Relaxed structures: R-3m Sr2NBr(10-14) on Pmn21 Cu2ZnSiS4(010)

4 cells of Sr2NBr(10-14) on 3 of Cu2ZnSiS4(010), with [3-2-1-1] along [101]; the film is strained by +2.2% and −3.1% in the plane and +0.5% along its normal. The learned potential PET-MAD placed the film on the substrate, for up to three pairs of terminations. DFT then relaxed up to 6 Å on each side of the interface, with the rest of the substrate held and the rest of the film rigid, and the same atoms of each slab alone.

The strained slab of R-3m Sr2NBr(10-14) alone (28 Br, 28 N and 56 Sr atoms), relaxed in r2SCAN+rVV10:
112
Lattice="6.0986 7.283 0 -12.1971 7.283 0 0 0 32" pbc="T T F"
Sr -4.121 3.884 7.148
Br -7.236 4.522 7.079
Br 1.912 4.522 7.077
Sr -5.646 7.525 7.149
Sr 3.503 7.525 7.148
Br -8.761 8.163 7.079
Br 0.387 8.164 7.076
Sr -7.17 11.166 7.149
Sr 0.401 1.616 7.606
N -1.956 2.683 7.567
Sr -1.124 5.257 7.606
N -3.481 6.324 7.567
Sr -2.649 8.898 7.605
N -5.006 9.965 7.567
Sr -4.174 12.54 7.605
N -6.53 13.606 7.567
Sr -1.81 2.778 10.023
Sr -3.334 6.42 10.023
Sr -4.859 10.061 10.023
Sr -6.384 13.702 10.023
N 0.536 1.687 10.208
Br -4.847 3.481 10.185
N -0.988 5.329 10.208
Br -6.372 7.122 10.185
Br 2.776 7.122 10.184
N -2.513 8.97 10.208
Br -7.896 10.764 10.185
N -4.038 12.612 10.208
Sr 1.302 4.209 10.445
Sr -9.371 7.85 10.445
Sr -0.223 7.85 10.446
Sr -1.747 11.492 10.444
Sr 0.57 1.7 12.831
Sr -0.955 5.342 12.831
Sr -2.479 8.983 12.831
Sr -4.004 12.624 12.831
Br -2.455 2.428 13.099
N 1.354 4.251 13.104
Br -3.98 6.069 13.099
N -9.318 7.893 13.104
N -0.17 7.893 13.104
Br -5.504 9.71 13.099
N -1.695 11.534 13.104
Br -7.029 13.352 13.099
Sr -7.008 6.802 13.366
Sr 2.14 6.802 13.366
Sr -8.533 10.444 13.366
Sr 0.615 10.444 13.366
Sr 1.403 4.283 15.731
Sr -9.27 7.924 15.731
Sr -0.122 7.924 15.731
Sr -1.647 11.566 15.731
Br -0.098 1.369 15.999
Br -1.622 5.01 15.999
N -6.961 6.834 16.004
N 2.187 6.834 16.004
Br -3.147 8.652 15.999
N -8.486 10.475 16.004
N 0.662 10.475 16.004
Br -4.672 12.293 15.999
Sr -3.126 2.102 16.266
Sr -4.651 5.743 16.266
Sr 4.497 5.743 16.266
Sr -6.176 9.385 16.266
Sr -5.388 3.224 18.632
Sr -6.913 6.865 18.632
Sr 2.235 6.865 18.632
Sr -8.437 10.507 18.632
N -3.079 2.133 18.904
Br 0.735 3.951 18.899
N -4.604 5.775 18.904
N 4.544 5.775 18.904
Br -9.938 7.593 18.899
Br -0.79 7.593 18.899
N -6.128 9.416 18.904
Br -2.314 11.234 18.899
Sr -0.769 1.043 19.166
Sr -2.294 4.684 19.166
Sr -3.818 8.326 19.166
Sr -5.343 11.967 19.166
Sr -3.019 2.175 21.559
Sr -4.544 5.817 21.559
Sr 4.604 5.817 21.559
Sr -6.069 9.458 21.559
N -0.725 1.06 21.79
N -2.25 4.701 21.79
Br -7.545 6.545 21.799
Br 1.603 6.545 21.799
N -3.774 8.343 21.79
Br -9.069 10.186 21.799
Br 0.078 10.186 21.799
N -5.299 11.984 21.79
Sr 0.088 3.61 21.987
Sr -10.584 7.252 21.987
Sr -1.436 7.252 21.987
Sr -2.961 10.893 21.987
Sr -0.592 1.131 24.405
Sr -2.117 4.772 24.405
Sr -3.641 8.414 24.405
Sr -5.166 12.055 24.405
N 0.244 3.719 24.457
N -10.428 7.36 24.457
N -1.28 7.36 24.457
N -2.805 11.002 24.457
Br -5.148 5.505 24.904
Br 4 5.505 24.904
Sr -8.278 6.159 24.874
Sr 0.87 6.159 24.874
Br -6.672 9.146 24.904
Br 2.476 9.146 24.904
Sr -9.802 9.801 24.874
Sr -0.654 9.801 24.874
